Relaxed structures: Zr6RuTe2

One point defect at a time was put into Zr6RuTe2: Zr vacancy (13-fold site); Ru-on-Zr antisite (14-fold site); Te interstitial. The perfect cell has 27 atoms. Its lattice was held, and the atoms relaxed.

A neutral Zr vacancy (13-fold site) in Zr6RuTe2 (P31m), 27-atom cell, relaxed in r2SCAN:
26
Lattice="-7.8737 0 -3.6353 3.9368 6.8188 -3.6353 3.9368 -6.8188 -3.6353" pbc="T T T"
Zr 0.973 -1.659 -9.023
Zr 0.973 1.659 -9.023
Zr -1.593 -2.78 -7.26
Ru -0.116 0 -7.258
Ru 7.856 0 -7.265
Zr -1.593 2.78 -7.26
Te 3.938 -2.236 -5.507
Zr 0.993 -1.684 -5.519
Zr 5.913 0 -5.533
Zr 0.993 1.684 -5.519
Te 3.938 2.236 -5.507
Te -0.028 -4.578 -5.398
Te -3.934 -2.296 -5.449
Zr -1.971 0 -5.395
Te -3.934 2.296 -5.449
Te -0.028 4.578 -5.398
Zr 2.376 -4.014 -3.661
Zr -4.646 0 -3.663
Ru 0.025 0 -3.659
Zr 2.376 4.014 -3.661
Zr -1.608 -2.721 -3.618
Zr 3.248 0 -3.599
Zr -1.608 2.721 -3.618
Zr 0.974 -1.682 -1.826
Zr -1.939 0 -1.791
Zr 0.974 1.682 -1.826

A neutral Zr vacancy (13-fold site) in Zr6RuTe2 (P31m), 27-atom cell, relaxed in PBEsol:
26
Lattice="-7.7959 0 -3.5886 3.898 6.7515 -3.5886 3.898 -6.7515 -3.5886" pbc="T T T"
Ru -0.007 0 -10.747
Zr 0.973 -1.66 -8.909
Zr 0.973 1.66 -8.909
Zr -1.578 -2.751 -7.17
Ru -0.109 0 -7.177
Zr -1.578 2.751 -7.17
Zr 5.834 0 -5.459
Te -3.895 -2.267 -5.38
Te 3.895 -2.217 -5.441
Zr 0.985 -1.677 -5.448
Zr 0.985 1.677 -5.448
Te 3.895 2.217 -5.441
Te -3.895 2.267 -5.38
Te -0.023 -4.535 -5.322
Zr -1.958 0 -5.342
Te -0.023 4.535 -5.322
Zr 2.357 -3.977 -3.609
Zr -1.59 -2.688 -3.573
Zr -4.606 0 -3.612
Ru 0.025 0 -3.617
Zr 3.2 0 -3.559
Zr -1.59 2.688 -3.573
Zr 2.357 3.977 -3.609
Zr 0.968 -1.672 -1.799
Zr -1.93 0 -1.757
Zr 0.968 1.672 -1.799

A neutral Ru-on-Zr antisite (14-fold site) in Zr6RuTe2 (P31m), 27-atom cell, relaxed in r2SCAN:
27
Lattice="-7.8737 0 -3.6353 3.9368 6.8188 -3.6353 3.9368 -6.8188 -3.6353" pbc="T T T"
Ru 0.015 0 -10.657
Zr 0.998 -1.72 -8.984
Zr -1.978 0 -8.96
Zr 0.998 1.72 -8.984
Zr 3.304 0 -7.251
Zr -1.647 -2.806 -7.23
Ru 0.021 0 -7.231
Zr -1.647 2.806 -7.23
Te -4.036 -2.263 -5.458
Te 3.939 -2.331 -5.46
Zr 1.01 -1.759 -5.531
Zr -2.014 0 -5.55
Zr 1.01 1.759 -5.531
Te -4.036 2.263 -5.458
Te 3.939 2.331 -5.46
Te 0.044 -4.615 -5.443
Te 0.044 4.615 -5.443
Ru 0.033 0 -3.919
Zr -1.621 -2.626 -3.656
Zr 3.111 0 -3.68
Zr -1.621 2.626 -3.656
Zr 2.344 -4.191 -3.647
Zr -4.721 0 -3.612
Zr 2.344 4.191 -3.647
Ru -1.518 0 -1.857
Zr 0.843 -1.581 -1.847
Zr 0.843 1.581 -1.847

A neutral Ru-on-Zr antisite (14-fold site) in Zr6RuTe2 (P31m), 27-atom cell, relaxed in PBEsol:
27
Lattice="-7.7959 0 -3.5886 3.898 6.7515 -3.5886 3.898 -6.7515 -3.5886" pbc="T T T"
Ru -0.02 0 -10.624
Zr 1.003 -1.675 -8.9
Zr 1.003 1.675 -8.9
Zr -1.955 0 -8.838
Zr -1.602 -2.77 -7.139
Ru 0.027 0 -7.118
Zr 3.257 0 -7.146
Zr -1.602 2.77 -7.139
Zr -2.007 0 -5.477
Te 0.071 -4.594 -5.375
Te -3.971 -2.266 -5.392
Te 3.91 -2.311 -5.388
Zr 0.999 -1.736 -5.416
Zr 0.999 1.736 -5.416
Te -3.971 2.266 -5.392
Te 3.91 2.311 -5.388
Te 0.071 4.594 -5.375
Ru -0.027 0 -3.781
Zr 2.344 -4.17 -3.605
Zr -1.591 -2.612 -3.605
Zr -4.66 0 -3.585
Zr 3.098 0 -3.615
Zr -1.591 2.612 -3.605
Zr 2.344 4.17 -3.605
Ru -1.801 0 -1.86
Zr 0.881 -1.58 -1.828
Zr 0.881 1.58 -1.828

A neutral Te interstitial in Zr6RuTe2 (P31m), 27-atom cell, relaxed in r2SCAN:
28
Lattice="-7.8737 0 -3.6353 3.9368 6.8188 -3.6353 3.9368 -6.8188 -3.6353" pbc="T T T"
Ru -0.075 0.13 -10.619
Zr 0.958 -1.659 -9.094
Ru -0.118 0.204 -7.558
Zr -1.664 -2.719 -7.328
Zr 3.187 0.082 -7.328
Zr -1.638 2.838 -7.289
Zr 0.822 -1.425 -5.924
Zr -2.034 0.089 -5.68
Zr 0.94 1.806 -5.68
Zr -2.836 -4.922 -5.404
Te 0.091 -4.4 -5.407
Te 3.765 -2.279 -5.407
Te -3.989 -2.16 -5.449
Zr 5.681 -0.005 -5.404
Te -3.962 2.324 -5.442
Te 3.865 2.374 -5.449
Te -0.031 4.593 -5.442
Ru 1.316 -2.279 -3.743
Te -0.081 0.141 -3.659
Zr -1.591 2.756 -3.673
Zr -1.614 -2.517 -3.642
Zr -4.61 0.1 -3.56
Zr 2.987 0.139 -3.642
Zr 2.219 4.042 -3.56
Zr 2.517 -4.36 -3.477
Zr -2.01 0.016 -1.641
Zr 0.991 1.749 -1.641
Zr 0.852 -1.475 -1.449

A neutral Te interstitial in Zr6RuTe2 (P31m), 27-atom cell, relaxed in PBEsol:
28
Lattice="-7.7959 0 -3.5886 3.898 6.7515 -3.5886 3.898 -6.7515 -3.5886" pbc="T T T"
Ru -0.073 0.126 -10.472
Zr 0.955 -1.653 -8.977
Ru -0.124 0.214 -7.47
Zr -1.649 -2.678 -7.236
Zr 3.144 0.089 -7.236
Zr -1.616 2.799 -7.185
Zr 0.816 -1.414 -5.865
Zr -2.025 0.086 -5.601
Zr 0.938 1.796 -5.601
Te -3.959 -2.136 -5.383
Te -3.923 2.306 -5.37
Te 3.83 2.361 -5.383
Te -0.035 4.55 -5.37
Zr -2.792 -4.856 -5.335
Te 0.097 -4.347 -5.336
Te 3.716 -2.257 -5.336
Zr 5.601 -0.01 -5.335
Ru 1.312 -2.273 -3.697
Zr -1.606 -2.491 -3.592
Te -0.072 0.124 -3.617
Zr 2.96 0.146 -3.592
Zr -1.565 2.711 -3.628
Zr -4.574 0.105 -3.513
Zr 2.196 4.014 -3.513
Zr 2.509 -4.345 -3.43
Zr -1.997 0.014 -1.632
Zr 0.986 1.736 -1.632
Zr 0.848 -1.468 -1.416
